Relaxed structures: Im-3m Mo(100) on Pnnm Pd2B(010)

3 cells of Mo(100) on 2 of Pd2B(010), with [001] along [001]; the film is strained by −0.4% and −0.5% in the plane and +0.4% along its normal. The learned potential PET-MAD placed the film on the substrate, for up to three pairs of terminations. DFT then relaxed up to 6 Å on each side of the interface, with the rest of the substrate held and the rest of the film rigid, and the same atoms of each slab alone.

The interface (10 B, 24 Mo and 20 Pd atoms), relaxed in r2SCAN+rVV10:
54
Lattice="3.1368 0 0 0 9.4032 0 0 0 38.4" pbc="T T F"
Pd 1.566 3.557 7.255
Pd 1.566 8.259 7.255
B 3.135 0.017 7.877
B 3.135 4.719 7.877
Pd 1.567 1.192 8.636
Pd 1.567 5.894 8.636
Pd 3.136 3.529 9.697
Pd 3.136 8.231 9.697
B 1.565 2.343 10.438
B 1.565 7.045 10.438
Pd 3.135 1.194 11.246
Pd 3.135 5.896 11.246
Pd 1.568 3.541 12.21
Pd 1.568 8.242 12.21
B 0 0 13.008
B 0 4.702 13.008
Pd 1.568 5.864 13.747
Pd 1.568 1.142 13.843
Pd 0 8.201 14.748
Pd 0 3.489 14.768
B 1.569 6.996 15.517
B 1.569 2.399 15.617
Pd 0 5.79 16.203
Pd 0 1.251 16.392
Pd 1.569 8.321 17.176
Pd 1.569 3.489 17.539
B 0.001 9.33 18.077
Pd 1.568 6.057 18.444
B 0 4.563 18.536
Pd 1.569 1.051 18.897
Mo 0.001 2.899 20.18
Mo 0.001 8.693 20.336
Mo 0 5.696 20.536
Mo 1.568 1.001 21.721
Mo 1.568 4.112 21.906
Mo 1.568 7.268 21.916
Mo 0 2.537 23.39
Mo 0 8.866 23.409
Mo 0 5.713 23.514
Mo 1.568 1.004 24.951
Mo 1.569 4.112 24.995
Mo 1.568 7.286 25.011
Mo 3.136 2.569 26.584
Mo 3.136 5.704 26.584
Mo 3.136 8.838 26.584
Mo 1.57 1.003 28.122
Mo 1.57 4.138 28.122
Mo 1.57 7.272 28.122
Mo 0.003 2.57 29.786
Mo 0.003 5.704 29.786
Mo 0.003 8.838 29.786
Mo 1.578 1.007 31.149
Mo 1.578 4.141 31.149
Mo 1.578 7.276 31.149

The slab of Pnnm Pd2B(010) alone (10 B and 20 Pd atoms), relaxed in r2SCAN+rVV10:
30
Lattice="3.1368 0 0 0 9.4032 0 0 0 25.6" pbc="T T F"
Pd 1.566 3.557 7.056
Pd 1.566 8.259 7.056
B 3.135 0.017 7.678
B 3.135 4.719 7.678
Pd 1.567 1.192 8.437
Pd 1.567 5.894 8.437
Pd 3.136 3.529 9.498
Pd 3.136 8.231 9.498
B 1.565 2.343 10.239
B 1.565 7.045 10.239
Pd 3.135 1.194 11.046
Pd 3.135 5.896 11.046
Pd 1.568 3.541 12.011
Pd 1.568 8.242 12.011
B 0 0 12.809
B 0 4.702 12.809
Pd 1.568 1.148 13.598
Pd 1.568 5.849 13.598
Pd 0 3.5 14.564
Pd 0 8.202 14.564
B 1.569 2.339 15.349
B 1.568 7.041 15.349
Pd 0 1.173 16.122
Pd 0 5.874 16.122
Pd 1.568 3.522 17.134
Pd 1.568 8.224 17.134
B 0 4.666 17.922
B 0 9.368 17.922
Pd 1.569 1.163 18.498
Pd 1.569 5.864 18.497

The strained slab of Im-3m Mo(100) alone (24 Mo atoms), relaxed in r2SCAN+rVV10:
24
Lattice="3.1368 0 0 0 9.4032 0 0 0 24" pbc="T T F"
Mo 0.002 2.565 6.669
Mo 0.002 5.699 6.669
Mo 0.002 8.834 6.669
Mo 1.567 0.996 8.038
Mo 1.567 4.131 8.038
Mo 1.567 7.265 8.038
Mo 3.136 2.564 9.677
Mo 3.136 5.698 9.677
Mo 3.136 8.833 9.677
Mo 1.567 0.996 11.201
Mo 1.567 4.131 11.201
Mo 1.567 7.265 11.201
Mo 3.135 2.564 12.8
Mo 3.135 5.698 12.8
Mo 3.135 8.832 12.8
Mo 1.569 0.997 14.338
Mo 1.569 4.132 14.338
Mo 1.569 7.266 14.338
Mo 0.001 2.564 16.002
Mo 0.001 5.698 16.002
Mo 0.001 8.832 16.002
Mo 1.576 1.001 17.366
Mo 1.576 4.135 17.366
Mo 1.576 7.27 17.366
